Relaxed structures from a DFT study of an O vacancy near the interface of amorphous HfO2 on monolayer WS2

They can include metastable forms and reference structures, such as a clean host or a free molecule. Learned potentials proposed many of the starting structures, and made any amorphous part.

A periodic cell (H8Hf46O95S32W16), relaxed in r2SCAN+rVV10:
197
Lattice="12.6808 0 0 0 10.9819 0 0 0 19.6542" pbc="T T T"
S 1.358 1.405 1.537
S 4.51 1.408 1.538
S 7.68 1.404 1.512
S 10.875 1.411 1.542
S 6.094 4.145 1.52
S 9.29 4.131 1.52
S 12.464 4.137 1.531
S 1.364 6.89 1.524
S 7.682 6.892 1.498
S 10.875 6.878 1.491
S 12.471 9.648 1.496
S 2.948 9.654 1.528
S 6.095 9.652 1.537
S 9.286 9.666 1.517
S 2.933 4.146 1.56
S 4.499 6.911 1.552
W 10.883 8.717 3.045
W 2.933 0.491 3.109
W 6.103 0.493 3.097
W 9.27 0.5 3.082
W 12.455 0.477 3.092
W 1.353 3.227 3.119
W 4.526 3.234 3.107
W 7.689 3.236 3.074
W 10.872 3.241 3.102
W 2.938 5.981 3.112
W 6.106 5.983 3.079
W 9.274 5.979 3.056
W 12.456 5.976 3.081
W 1.361 8.723 3.078
W 4.523 8.735 3.107
W 7.687 8.722 3.065
S 6.121 4.161 4.648
S 9.27 4.164 4.641
S 7.699 6.899 4.628
S 10.849 6.894 4.61
S 9.288 9.613 4.592
S 12.452 9.613 4.625
S 1.333 1.386 4.664
S 4.524 1.402 4.674
S 7.686 1.414 4.653
S 10.85 1.395 4.661
S 2.951 4.15 4.684
S 12.448 4.165 4.669
S 1.351 6.898 4.66
S 4.538 6.898 4.662
S 2.93 9.636 4.666
S 6.123 9.639 4.663
H 8.977 10.109 6.715
H 11.243 7.301 7.061
O 2.51 1.894 7.209
H 9.081 3.378 7.174
H 6.336 5.384 7.442
O 12.134 7.402 7.42
O 11.959 10.629 7.372
O 9.183 10.769 7.386
O 12.162 2.498 7.509
Hf 10.763 1.17 7.607
O 6.69 6.281 7.573
O 3.639 6.618 7.567
O 5.348 3.84 7.746
O 1.625 4.66 7.653
O 4.343 9.66 7.676
O 9.014 2.79 7.946
O 1.908 9.655 8.014
Hf 3.645 4.753 8.222
Hf 3.141 0.327 8.25
O 5.138 1.039 8.263
Hf 1.208 2.743 8.411
O 11.049 4.912 8.387
O 7.515 8.979 8.485
Hf 12.634 9.181 8.466
Hf 0.137 5.729 8.596
Hf 6.569 2.549 8.682
Hf 3.296 8.16 8.706
Hf 5.888 10.19 8.885
O 1.321 7.412 9.107
O 7.47 0.687 9.261
Hf 7.181 7.071 9.263
O 9.093 6.389 9.414
O 10.668 8.83 9.417
Hf 9.043 10.061 9.427
O 10.466 0.701 9.495
O 1.425 1.01 9.459
O 3.077 3.197 9.55
O 7.458 4.335 9.554
Hf 9.583 4.376 9.62
O 5.262 7.999 9.631
O 0.739 4.19 10.058
O 3.602 5.607 10.086
O 12.132 6.486 10.421
O 0.447 9.627 10.408
O 5.898 2.525 10.542
O 11.12 3.179 10.611
O 8.423 8.521 10.842
Hf 10.171 7.338 10.94
O 3.054 8.185 10.881
O 6.021 10.387 10.872
O 8.519 2.656 11.066
O 6.541 6.208 11.091
Hf 0.888 7.801 11.204
Hf 1.046 0.456 11.312
Hf 2.734 4.035 11.335
O 8.835 10.931 11.337
Hf 10.237 1.578 11.356
O 10.202 5.318 11.412
Hf 4.614 6.785 11.398
Hf 7.033 1.065 11.488
Hf 6.807 4.164 11.55
Hf 12.132 4.676 11.676
Hf 4.137 10.027 11.675
O 1.445 5.603 11.967
O 1.72 2.293 12.084
O 11.611 8.208 12.128
O 11.966 0.732 12.244
O 4.796 4.486 12.174
O 2.23 10.33 12.422
O 5.285 8.513 12.47
O 4.705 0.585 12.803
Hf 8.204 9.312 12.755
O 9.234 7.407 12.999
O 6.768 2.508 13.063
O 8.145 4.702 13.052
O 1.467 7.968 13.072
O 9.771 1.723 13.34
O 3.711 6.601 13.275
O 7.233 10.958 13.302
O 12.263 3.596 13.39
O 9.921 9.822 13.524
O 2.714 4.072 13.606
O 12.16 6.167 13.686
Hf 1.736 6.122 14.031
Hf 1.294 2.632 14.147
Hf 11.023 7.967 14.061
Hf 11.106 0.362 14.193
O 5.983 5.998 14.222
Hf 8.479 3.044 14.3
Hf 5.821 0.911 14.414
Hf 4.567 4.534 14.414
Hf 8.028 6.311 14.406
Hf 5.035 7.827 14.369
O 7.178 8.351 14.428
Hf 1.61 9.503 14.383
O 12.238 9.614 14.546
O 1.698 0.585 14.637
O 3.533 9.125 14.87
O 4.699 2.535 15.069
Hf 11.52 4.808 15.21
O 9.97 6.215 15.155
O 0.897 4.583 15.335
O 12.408 1.768 15.363
O 1.345 7.576 15.409
O 7.441 1.827 15.54
O 10.143 3.296 15.491
O 7.801 4.565 15.531
O 3.337 5.752 15.54
O 5.666 10.298 15.637
O 10.115 0.571 15.854
O 9.905 8.757 15.913
O 2.232 2.632 16.106
O 11.96 6.572 16.448
O 5.212 7.809 16.405
O 7.825 6.965 16.502
O 5.265 4.51 16.592
Hf 7.054 8.925 16.611
O 1.613 9.713 16.646
Hf 1.248 0.759 16.717
Hf 3.862 9.543 16.875
Hf 11.184 2.119 17.062
Hf 4.212 2.514 17.07
Hf 10.14 7.148 17.131
O 11.799 4.113 17.188
O 8.037 10.555 17.202
O 3.315 0.571 17.282
Hf 1.203 4.018 17.306
Hf 7.172 5.096 17.343
Hf 0.797 7.762 17.275
O 12.035 0.153 17.422
Hf 10.221 10.212 17.407
Hf 7.708 1.59 17.499
Hf 3.77 6.01 17.474
O 3.025 7.944 17.826
O 5.763 1.602 17.905
O 1.595 5.952 17.885
O 0.529 2.24 18.023
O 11.576 8.494 17.97
O 3.224 4.017 18.07
O 9.712 1.312 18.225
O 7.795 3.464 18.163
O 9.143 5.686 18.244
O 5.615 9.499 18.151
O 8.922 8.536 18.289
O 5.64 6.088 18.538
H 5.805 10.377 18.517
H 9.521 4.899 18.655
H 5.805 6.874 19.074
H 8.797 8.347 19.224

A periodic cell (H8Hf46O95S32W16, charge +1, net moment 1 μB), relaxed in r2SCAN+rVV10:
197
Lattice="12.6808 0 0 0 10.9819 0 0 0 19.6542" pbc="T T T"
S 1.373 1.437 1.525
S 4.527 1.442 1.529
S 7.697 1.436 1.504
S 10.89 1.443 1.533
S 6.112 4.175 1.514
S 9.307 4.161 1.514
S 12.478 4.168 1.522
S 1.38 6.921 1.515
S 4.516 6.944 1.544
S 7.698 6.923 1.491
S 10.89 6.907 1.482
S 2.965 9.685 1.519
S 6.113 9.685 1.53
S 9.302 9.697 1.504
S 12.489 9.679 1.484
S 2.951 4.178 1.551
W 9.29 6.01 3.049
W 10.9 8.748 3.032
W 2.949 0.524 3.098
W 6.12 0.526 3.088
W 9.286 0.53 3.073
W 12.47 0.507 3.079
W 1.369 3.26 3.108
W 4.542 3.266 3.099
W 7.706 3.267 3.068
W 10.889 3.271 3.096
W 2.955 6.013 3.103
W 6.123 6.014 3.072
W 12.472 6.008 3.072
W 1.377 8.754 3.068
W 4.54 8.768 3.098
W 7.704 8.753 3.056
S 1.346 1.417 4.647
S 7.703 1.444 4.645
S 6.137 4.193 4.64
S 9.287 4.194 4.636
S 1.368 6.93 4.649
S 7.715 6.931 4.621
S 10.866 6.926 4.6
S 9.306 9.644 4.579
S 12.468 9.644 4.613
S 4.54 1.434 4.663
S 10.867 1.424 4.654
S 2.966 4.182 4.675
S 12.466 4.196 4.66
S 4.555 6.931 4.652
S 2.946 9.669 4.655
S 6.14 9.671 4.653
H 9.018 10.087 6.704
H 11.293 7.295 6.988
O 2.484 1.88 7.192
H 9.038 3.362 7.175
H 6.334 5.369 7.405
O 12.157 7.395 7.412
O 11.974 10.64 7.379
O 9.197 10.744 7.387
O 3.622 6.607 7.533
Hf 10.758 1.165 7.599
O 12.152 2.502 7.555
O 6.657 6.271 7.57
O 5.346 3.812 7.739
O 1.626 4.649 7.663
O 4.333 9.66 7.761
O 8.98 2.781 7.954
O 1.925 9.659 8.033
Hf 3.124 0.373 8.232
Hf 3.651 4.747 8.214
O 5.129 1.014 8.284
Hf 1.194 2.761 8.434
O 11.048 4.907 8.402
O 7.556 8.941 8.476
Hf 12.641 9.177 8.453
Hf 0.129 5.73 8.604
Hf 6.574 2.546 8.67
Hf 3.286 8.115 8.692
Hf 5.951 10.138 8.845
O 1.317 7.412 9.12
O 7.47 0.641 9.252
Hf 7.188 7.019 9.264
O 9.102 6.386 9.418
O 10.687 8.809 9.422
Hf 9.078 10.034 9.425
O 10.466 0.692 9.493
O 1.497 1.019 9.479
O 3.091 3.212 9.548
O 7.444 4.362 9.554
Hf 9.581 4.366 9.628
O 5.284 8.031 9.62
O 0.731 4.176 10.06
O 3.605 5.644 10.064
O 12.134 6.483 10.435
O 0.437 9.645 10.392
O 5.901 2.521 10.524
O 11.115 3.17 10.622
O 5.756 10.551 10.779
O 3.064 8.242 10.864
O 8.416 8.516 10.855
O 8.509 2.642 11.027
Hf 10.174 7.324 10.956
O 6.528 6.211 11.101
Hf 0.868 7.826 11.215
Hf 1.009 0.465 11.325
O 8.822 10.914 11.331
Hf 10.227 1.569 11.354
Hf 2.743 4.035 11.35
O 10.2 5.307 11.418
Hf 4.61 6.805 11.39
Hf 7.044 1.056 11.453
Hf 6.79 4.157 11.55
Hf 12.134 4.67 11.689
Hf 4.089 10.024 11.824
O 1.453 5.591 11.966
O 1.725 2.29 12.084
O 11.61 8.216 12.136
O 11.944 0.732 12.248
O 4.784 4.469 12.159
O 2.136 10.312 12.439
O 5.293 8.538 12.482
Hf 8.218 9.285 12.777
O 4.545 0.542 12.98
O 6.765 2.46 13.038
O 8.132 4.677 13.046
O 9.243 7.386 13.005
O 1.469 7.954 13.075
O 3.712 6.612 13.249
O 7.122 10.89 13.214
O 9.745 1.697 13.332
O 12.267 3.58 13.393
O 9.914 9.818 13.542
O 2.722 4.063 13.614
O 12.155 6.151 13.673
Hf 1.742 6.113 14.032
Hf 11.023 7.949 14.083
Hf 11.101 0.364 14.21
Hf 1.299 2.621 14.161
O 5.981 5.978 14.205
Hf 8.476 3.029 14.306
Hf 5.826 0.888 14.446
Hf 4.571 4.515 14.432
Hf 8.025 6.288 14.412
Hf 5.038 7.802 14.386
O 7.179 8.326 14.433
Hf 1.588 9.486 14.411
O 12.222 9.606 14.558
O 1.68 0.571 14.652
O 3.535 9.12 14.849
O 4.718 2.526 15.087
Hf 11.52 4.79 15.208
O 9.964 6.188 15.157
O 0.901 4.575 15.336
O 12.401 1.767 15.37
O 1.342 7.564 15.411
O 7.457 1.792 15.536
O 10.138 3.28 15.482
O 7.781 4.542 15.529
O 3.352 5.768 15.525
O 5.68 10.273 15.657
O 10.109 0.559 15.865
O 9.899 8.735 15.917
O 2.231 2.621 16.112
O 11.956 6.576 16.424
O 5.208 7.789 16.407
O 7.822 6.938 16.501
O 5.256 4.507 16.591
Hf 7.06 8.9 16.637
O 1.611 9.7 16.648
Hf 1.246 0.749 16.728
Hf 3.864 9.532 16.873
Hf 11.181 2.108 17.074
Hf 4.21 2.501 17.082
Hf 10.136 7.126 17.137
O 11.792 4.109 17.184
O 8.041 10.535 17.207
O 3.316 0.557 17.283
Hf 1.198 4.009 17.313
Hf 0.791 7.751 17.282
O 12.034 0.139 17.422
Hf 7.169 5.077 17.351
Hf 10.22 10.194 17.418
Hf 7.713 1.569 17.508
Hf 3.769 6.004 17.476
O 3.023 7.935 17.82
O 5.765 1.59 17.9
O 1.588 5.944 17.881
O 0.518 2.233 18.026
O 11.567 8.475 17.977
O 3.218 4.013 18.067
O 9.714 1.29 18.235
O 7.803 3.445 18.157
O 9.135 5.669 18.249
O 5.611 9.467 18.16
O 8.906 8.513 18.287
O 5.637 6.068 18.538
H 5.803 10.334 18.549
H 9.511 4.889 18.674
H 5.798 6.826 19.113
H 8.775 8.315 19.22

A periodic cell (H8Hf46O95S32W16, charge +2), relaxed in r2SCAN+rVV10:
197
Lattice="12.6808 0 0 0 10.9819 0 0 0 19.6542" pbc="T T T"
S 1.35 1.468 1.523
S 4.516 1.472 1.544
S 7.683 1.46 1.513
S 10.873 1.468 1.537
S 6.093 4.198 1.531
S 9.29 4.183 1.528
S 12.461 4.196 1.531
S 1.367 6.947 1.53
S 7.687 6.939 1.501
S 10.876 6.928 1.494
S 2.949 9.701 1.536
S 6.104 9.706 1.531
S 9.291 9.719 1.509
S 12.475 9.696 1.492
S 2.942 4.208 1.563
S 4.508 6.964 1.553
W 10.886 8.769 3.043
W 6.113 0.539 3.097
W 12.45 0.529 3.083
W 2.923 0.556 3.086
W 9.273 0.552 3.079
W 1.354 3.29 3.114
W 4.523 3.296 3.122
W 7.69 3.288 3.083
W 10.874 3.292 3.107
W 2.944 6.041 3.12
W 6.111 6.038 3.087
W 9.279 6.031 3.064
W 12.457 6.031 3.086
W 1.352 8.776 3.087
W 4.543 8.787 3.106
W 7.696 8.773 3.061
S 1.317 1.448 4.646
S 10.853 6.95 4.618
S 7.706 6.955 4.633
S 9.294 9.667 4.588
S 12.445 9.671 4.623
S 4.52 1.435 4.672
S 10.851 1.443 4.662
S 7.693 1.463 4.655
S 2.944 4.21 4.69
S 6.125 4.218 4.657
S 9.274 4.214 4.65
S 12.45 4.218 4.671
S 1.351 6.951 4.665
S 4.546 6.956 4.67
S 2.946 9.707 4.656
S 6.143 9.689 4.659
H 8.999 10.127 6.717
Hf 3.45 0.122 7.062
H 9.028 3.295 7.142
H 11.309 7.426 7.078
O 2.509 1.769 7.287
H 6.315 5.315 7.359
O 12.201 7.469 7.446
O 11.977 10.613 7.351
O 9.181 10.773 7.409
O 12.168 2.507 7.465
O 6.702 6.192 7.51
O 4.52 9.353 7.534
Hf 10.802 1.155 7.636
O 3.652 6.498 7.564
O 5.323 3.704 7.748
O 1.644 4.592 7.664
O 5.18 0.803 7.879
O 8.984 2.739 7.94
O 2.097 9.748 7.939
Hf 3.623 4.641 8.259
O 11.059 4.911 8.311
Hf 1.174 2.642 8.5
O 7.581 8.89 8.454
Hf 0.086 9.247 8.47
Hf 0.157 5.7 8.563
Hf 3.342 8.06 8.643
Hf 6.628 2.528 8.657
Hf 5.943 10.039 8.774
O 1.379 7.428 9.076
Hf 7.225 6.942 9.209
O 7.337 0.567 9.299
O 9.146 6.387 9.358
O 10.723 8.832 9.431
Hf 9.082 9.999 9.425
O 10.402 0.67 9.511
O 7.482 4.306 9.507
Hf 9.628 4.38 9.55
O 0.844 1.041 9.566
O 3.013 3.153 9.612
O 5.335 7.953 9.572
O 0.623 4.156 9.992
O 3.629 5.574 10.105
O 12.173 6.468 10.397
O 0.513 9.589 10.424
O 5.836 2.501 10.458
O 11.007 3.14 10.627
O 5.346 10.554 10.624
O 3.164 8.302 10.813
O 8.428 8.464 10.842
Hf 10.214 7.326 10.925
O 8.365 2.539 11.042
O 6.556 6.125 11.048
Hf 0.911 7.778 11.187
Hf 4.673 6.815 11.319
O 8.697 10.87 11.328
Hf 0.891 0.487 11.384
Hf 6.829 0.964 11.448
Hf 10.097 1.538 11.358
Hf 2.829 3.998 11.416
O 10.217 5.314 11.36
Hf 6.834 4.085 11.546
Hf 12.135 4.628 11.646
O 1.467 5.514 11.951
O 1.716 2.275 12.118
O 11.643 8.181 12.126
Hf 4.114 9.946 12.103
O 4.829 4.33 12.202
O 11.84 0.704 12.267
O 2.175 10.327 12.417
O 5.424 8.458 12.494
Hf 8.212 9.229 12.765
O 4.695 0.661 12.88
O 8.177 4.637 13.04
O 9.263 7.352 13.004
O 1.522 7.935 13.036
O 6.78 2.419 13.062
O 3.727 6.573 13.131
O 7.058 10.79 13.199
O 9.711 1.66 13.356
O 12.269 3.577 13.394
O 9.902 9.787 13.538
O 2.752 4.038 13.651
O 12.195 6.147 13.666
Hf 1.776 6.091 13.999
Hf 11.042 7.918 14.068
Hf 11.071 0.328 14.221
Hf 1.298 2.613 14.17
O 6.024 5.891 14.159
Hf 8.5 3.015 14.315
Hf 4.62 4.43 14.42
Hf 8.055 6.261 14.417
Hf 5.032 7.658 14.369
Hf 1.602 9.475 14.377
Hf 5.894 0.9 14.482
O 7.181 8.277 14.454
O 12.241 9.586 14.524
O 1.693 0.567 14.635
O 3.636 9.193 14.632
O 4.72 2.473 15.12
Hf 11.554 4.779 15.185
O 9.989 6.166 15.159
O 0.941 4.576 15.339
O 12.409 1.748 15.372
O 3.473 5.839 15.448
O 1.436 7.563 15.374
O 10.166 3.268 15.481
O 7.803 4.525 15.543
O 7.483 1.773 15.561
O 5.702 10.314 15.711
O 10.105 0.55 15.89
O 9.922 8.723 15.928
O 2.24 2.604 16.128
O 12.004 6.604 16.361
O 5.21 7.793 16.366
O 7.834 6.919 16.513
O 5.28 4.478 16.594
Hf 7.08 8.88 16.617
O 1.672 9.694 16.573
Hf 1.261 0.74 16.714
Hf 3.906 9.545 16.805
Hf 11.195 2.102 17.073
Hf 4.228 2.483 17.115
Hf 10.186 7.112 17.133
O 11.81 4.118 17.175
Hf 0.836 7.751 17.242
O 8.056 10.504 17.239
O 3.338 0.539 17.287
Hf 1.212 3.999 17.316
O 12.064 0.112 17.408
Hf 7.196 5.061 17.361
Hf 3.798 6.01 17.44
Hf 10.244 10.175 17.435
Hf 7.737 1.544 17.541
O 1.624 5.95 17.843
O 3.061 7.946 17.774
O 5.788 1.591 17.942
O 0.519 2.223 18.025
O 11.624 8.451 17.975
O 3.234 4.021 18.059
O 7.838 3.427 18.168
O 9.172 5.655 18.244
O 5.61 9.416 18.152
O 9.744 1.269 18.257
O 8.972 8.486 18.305
O 5.648 6.091 18.522
H 9.554 4.866 18.647
H 5.814 10.275 18.553
H 5.808 6.897 19.028
H 8.845 8.255 19.231

A periodic cell (H8Hf46O95S32W16), relaxed in r2SCAN+rVV10:
197
Lattice="12.6808 0 0 0 10.9819 0 0 0 19.6542" pbc="T T T"
S 12.654 9.766 1.352
S 1.428 1.549 1.54
S 7.795 1.538 1.509
S 4.62 1.563 1.534
S 10.981 1.564 1.548
S 9.411 4.243 1.51
S 3.055 4.301 1.548
S 6.211 4.276 1.532
S 12.562 4.29 1.538
S 1.468 7.032 1.518
S 7.787 7.019 1.505
S 4.609 7.063 1.548
S 10.952 7.053 1.523
S 3.067 9.803 1.52
S 6.213 9.812 1.522
S 9.393 9.796 1.498
W 11.116 8.98 3.022
W 12.515 0.475 3.05
W 3.038 0.642 3.083
W 6.213 0.635 3.093
W 9.375 0.637 3.083
W 1.468 3.41 3.112
W 4.63 3.381 3.109
W 7.82 3.37 3.085
W 10.979 3.397 3.124
W 3.047 6.125 3.108
W 6.208 6.123 3.082
W 9.343 6.058 3.066
W 12.56 6.127 3.076
W 7.77 8.85 3.055
W 1.455 8.881 3.062
W 4.651 8.889 3.1
S 1.381 1.509 4.583
S 6.229 4.298 4.649
S 7.797 7.036 4.622
S 1.457 7.052 4.642
S 10.938 7.094 4.56
S 9.404 9.729 4.57
S 4.621 1.545 4.66
S 7.799 1.545 4.659
S 10.951 1.53 4.705
S 3.065 4.304 4.696
S 9.381 4.28 4.688
S 12.562 4.325 4.672
S 4.643 7.051 4.658
S 12.625 9.728 4.717
S 3.043 9.804 4.65
S 6.242 9.79 4.666
H 11.519 7.223 6.686
H 8.929 10.11 6.672
O 2.447 1.908 7.13
H 8.921 3.249 7.147
H 6.338 5.284 7.284
O 12.188 7.306 7.393
O 11.909 10.599 7.435
O 9.119 10.692 7.423
O 3.576 6.55 7.502
Hf 10.698 1.137 7.553
O 6.593 6.177 7.555
O 5.305 3.706 7.738
O 1.598 4.565 7.698
O 4.3 9.524 7.771
Hf 3.082 0.281 7.925
O 12.143 2.378 7.863
O 8.91 2.715 7.964
O 1.875 9.546 7.985
Hf 3.634 4.704 8.17
O 5.019 0.9 8.279
O 11.014 4.822 8.397
Hf 12.586 9.099 8.412
Hf 1.262 2.696 8.523
O 7.5 8.862 8.494
Hf 0.086 5.652 8.593
Hf 6.514 2.469 8.68
Hf 3.224 8.018 8.695
Hf 5.865 10.014 8.889
Hf 7.165 6.919 9.224
O 1.289 7.329 9.173
O 7.318 0.521 9.329
O 9.078 6.315 9.398
O 10.641 8.748 9.428
Hf 9.023 9.967 9.417
O 10.329 0.651 9.472
O 1.829 0.879 9.489
O 7.403 4.28 9.544
O 3.096 3.236 9.576
Hf 9.546 4.296 9.604
O 5.28 7.937 9.595
O 3.567 5.662 10.036
O 0.683 4.105 10.086
O 12.082 6.423 10.424
O 0.411 9.621 10.351
O 5.823 2.465 10.529
O 11.028 3.109 10.658
O 5.378 10.513 10.777
Hf 10.129 7.264 10.949
O 3.108 8.339 10.862
O 8.372 8.436 10.869
O 8.398 2.544 11.035
O 6.517 6.12 11.075
Hf 0.8 7.794 11.207
Hf 0.976 0.435 11.278
Hf 10.118 1.492 11.334
Hf 4.628 6.795 11.327
O 8.692 10.839 11.349
Hf 2.733 4.038 11.367
O 10.15 5.254 11.41
Hf 6.87 0.951 11.468
Hf 6.779 4.077 11.554
Hf 12.085 4.616 11.679
O 1.409 5.568 11.957
O 1.685 2.267 12.061
O 11.573 8.171 12.12
O 11.897 0.689 12.191
O 4.763 4.375 12.158
Hf 4.076 9.903 12.221
O 2.084 10.331 12.416
O 5.418 8.413 12.508
Hf 8.169 9.205 12.787
O 4.556 0.623 13.018
O 9.215 7.326 13.023
O 1.45 7.943 13.048
O 6.754 2.385 13.069
O 8.129 4.607 13.057
O 3.671 6.575 13.142
O 7.003 10.769 13.214
O 9.709 1.639 13.331
O 12.25 3.56 13.402
O 9.872 9.772 13.533
O 2.7 4.035 13.616
O 12.14 6.133 13.669
Hf 1.733 6.094 14.005
Hf 1.276 2.589 14.15
O 5.983 5.862 14.149
Hf 10.984 7.906 14.093
Hf 11.075 0.323 14.181
Hf 8.472 2.982 14.325
Hf 4.565 4.424 14.414
Hf 8.014 6.227 14.437
Hf 5.001 7.629 14.377
Hf 1.554 9.46 14.407
Hf 5.856 0.879 14.515
O 7.146 8.252 14.48
O 3.612 9.189 14.534
O 12.201 9.565 14.52
O 1.668 0.548 14.637
O 4.695 2.478 15.112
Hf 11.522 4.764 15.198
O 9.952 6.138 15.174
O 12.388 1.741 15.348
O 0.911 4.572 15.335
O 3.431 5.825 15.447
O 1.404 7.558 15.392
O 10.145 3.243 15.465
O 7.769 4.492 15.548
O 7.466 1.748 15.584
O 5.646 10.287 15.738
O 10.116 0.509 15.846
O 9.895 8.676 15.908
O 2.208 2.601 16.107
O 11.973 6.589 16.374
O 5.15 7.777 16.364
O 7.791 6.878 16.517
O 5.242 4.476 16.568
O 1.657 9.685 16.569
Hf 1.24 0.737 16.716
Hf 7.047 8.836 16.665
Hf 3.89 9.547 16.835
Hf 11.17 2.076 17.061
Hf 4.195 2.497 17.108
O 11.777 4.099 17.166
Hf 10.154 7.092 17.155
O 8.036 10.481 17.161
O 3.312 0.536 17.274
Hf 1.179 3.994 17.315
Hf 0.803 7.745 17.271
O 12.049 0.095 17.377
Hf 7.174 5.024 17.383
Hf 10.219 10.162 17.421
Hf 3.768 6.009 17.451
Hf 7.691 1.502 17.58
O 1.588 5.944 17.832
O 3.02 7.941 17.768
O 5.742 1.609 17.919
O 0.486 2.211 17.997
O 3.193 4.023 18.037
O 11.576 8.453 17.951
O 7.853 3.387 18.133
O 9.724 1.21 18.213
O 9.129 5.639 18.243
O 5.576 9.342 18.171
O 8.909 8.483 18.276
O 5.614 6.026 18.506
H 9.495 4.931 18.791
H 5.779 10.04 18.81
H 8.791 8.318 19.221
H 5.715 6.587 19.289

A periodic cell (H8Hf46O95S32W16), relaxed in r2SCAN+rVV10:
197
Lattice="12.6808 0 0 0 10.9819 0 0 0 19.6542" pbc="T T T"
S 1.361 1.48 1.53
S 4.514 1.483 1.532
S 7.683 1.478 1.509
S 10.877 1.485 1.536
S 6.099 4.216 1.519
S 9.293 4.2 1.521
S 12.464 4.208 1.527
S 10.876 6.947 1.484
S 1.367 6.961 1.516
S 4.505 6.984 1.545
S 7.684 6.961 1.493
S 2.952 9.727 1.519
S 6.098 9.728 1.53
S 9.288 9.74 1.503
S 12.475 9.722 1.485
S 2.938 4.22 1.555
W 10.886 8.789 3.032
W 12.458 0.549 3.083
W 2.937 0.565 3.101
W 6.106 0.567 3.092
W 9.273 0.571 3.075
W 1.356 3.3 3.113
W 4.529 3.306 3.103
W 7.692 3.308 3.075
W 10.875 3.311 3.102
W 12.459 6.048 3.075
W 2.942 6.055 3.106
W 6.109 6.056 3.076
W 9.277 6.051 3.053
W 1.364 8.795 3.068
W 4.526 8.809 3.099
W 7.69 8.795 3.054
S 6.122 4.235 4.646
S 9.273 4.236 4.642
S 7.701 6.974 4.623
S 10.852 6.969 4.603
S 9.292 9.684 4.579
S 12.455 9.684 4.613
S 1.336 1.458 4.655
S 4.526 1.475 4.668
S 7.691 1.483 4.65
S 10.854 1.461 4.658
S 2.954 4.224 4.678
S 12.453 4.237 4.666
S 1.354 6.973 4.652
S 4.54 6.974 4.657
S 2.932 9.71 4.657
S 6.127 9.711 4.655
H 8.975 10.097 6.718
H 11.246 7.278 7.06
O 2.512 1.867 7.211
H 9.085 3.359 7.178
H 6.341 5.362 7.439
O 12.136 7.379 7.423
O 11.957 10.609 7.378
O 9.183 10.753 7.391
O 12.165 2.478 7.516
Hf 10.764 1.153 7.614
O 6.698 6.258 7.57
O 3.643 6.593 7.564
O 5.349 3.815 7.744
O 1.627 4.635 7.656
O 4.344 9.632 7.676
O 9.019 2.769 7.948
O 1.908 9.628 8.015
Hf 3.141 0.299 8.249
Hf 3.647 4.73 8.221
O 5.137 1.013 8.263
Hf 1.212 2.718 8.415
O 11.048 4.89 8.39
O 7.516 8.957 8.485
Hf 12.633 9.158 8.468
Hf 0.138 5.704 8.598
Hf 6.567 2.525 8.684
Hf 3.297 8.133 8.707
Hf 5.887 10.165 8.886
O 1.322 7.386 9.109
O 7.468 0.665 9.264
Hf 7.182 7.049 9.262
O 9.093 6.366 9.416
O 10.667 8.808 9.419
Hf 9.042 10.04 9.43
O 10.465 0.681 9.499
O 1.43 0.984 9.463
O 3.079 3.174 9.551
O 7.458 4.309 9.555
Hf 9.583 4.353 9.622
O 5.263 7.972 9.631
O 0.74 4.166 10.061
O 3.601 5.585 10.085
O 12.131 6.463 10.422
O 0.447 9.603 10.41
O 5.896 2.502 10.544
O 11.118 3.157 10.615
O 8.423 8.499 10.844
Hf 10.171 7.316 10.942
O 3.055 8.161 10.883
O 6.024 10.359 10.874
O 8.517 2.633 11.072
O 6.542 6.184 11.091
Hf 0.889 7.777 11.205
Hf 1.045 0.432 11.315
Hf 2.732 4.012 11.336
O 8.833 10.909 11.34
Hf 10.234 1.556 11.361
O 10.201 5.296 11.415
Hf 4.615 6.76 11.399
Hf 7.028 1.041 11.491
Hf 6.807 4.141 11.551
Hf 12.131 4.654 11.678
Hf 4.138 10.002 11.674
O 1.444 5.581 11.968
O 1.718 2.27 12.086
O 11.611 8.184 12.13
O 11.964 0.708 12.248
O 4.795 4.465 12.174
O 2.231 10.307 12.423
O 5.285 8.488 12.471
O 4.711 0.564 12.799
Hf 8.202 9.288 12.757
O 9.233 7.384 13.001
O 6.765 2.486 13.066
O 8.145 4.68 13.055
O 1.467 7.946 13.073
O 9.77 1.7 13.345
O 3.71 6.577 13.277
O 7.234 10.935 13.306
O 12.261 3.573 13.392
O 9.919 9.798 13.526
O 2.713 4.049 13.607
O 12.159 6.144 13.687
Hf 1.735 6.098 14.033
Hf 1.292 2.609 14.148
Hf 11.022 7.944 14.062
Hf 11.104 0.338 14.197
O 5.982 5.974 14.223
Hf 8.478 3.022 14.303
Hf 5.82 0.889 14.416
Hf 4.565 4.509 14.415
Hf 8.027 6.288 14.408
Hf 5.033 7.802 14.37
O 7.176 8.328 14.429
Hf 1.609 9.48 14.385
O 12.237 9.59 14.548
O 1.696 0.562 14.638
O 3.533 9.104 14.87
O 4.697 2.512 15.071
Hf 11.518 4.786 15.212
O 9.969 6.194 15.157
O 0.895 4.56 15.336
O 12.406 1.745 15.365
O 1.347 7.553 15.41
O 7.44 1.804 15.543
O 10.142 3.274 15.494
O 7.801 4.543 15.535
O 3.336 5.727 15.541
O 5.666 10.277 15.642
O 10.113 0.547 15.859
O 9.902 8.737 15.918
O 2.23 2.608 16.107
O 11.96 6.551 16.447
O 5.211 7.786 16.404
O 7.823 6.944 16.505
O 5.264 4.487 16.594
Hf 7.053 8.903 16.611
O 1.613 9.69 16.647
Hf 1.247 0.736 16.718
Hf 3.862 9.519 16.876
Hf 11.183 2.097 17.064
Hf 4.211 2.489 17.072
Hf 10.141 7.127 17.133
O 11.797 4.092 17.189
O 8.035 10.531 17.21
O 3.314 0.548 17.284
Hf 1.202 3.994 17.308
Hf 7.169 5.074 17.345
Hf 0.798 7.739 17.277
O 12.034 0.131 17.425
Hf 10.22 10.19 17.414
Hf 7.707 1.568 17.503
Hf 3.768 5.986 17.475
O 3.025 7.921 17.826
O 5.762 1.58 17.908
O 1.594 5.928 17.888
O 0.526 2.218 18.024
O 11.58 8.472 17.972
O 3.222 3.993 18.071
O 9.711 1.29 18.229
O 7.793 3.444 18.165
O 9.142 5.666 18.245
O 5.615 9.466 18.154
O 8.928 8.514 18.299
O 5.635 6.069 18.541
H 5.809 10.34 18.529
H 9.519 4.878 18.654
H 5.798 6.862 19.067
H 8.799 8.305 19.229
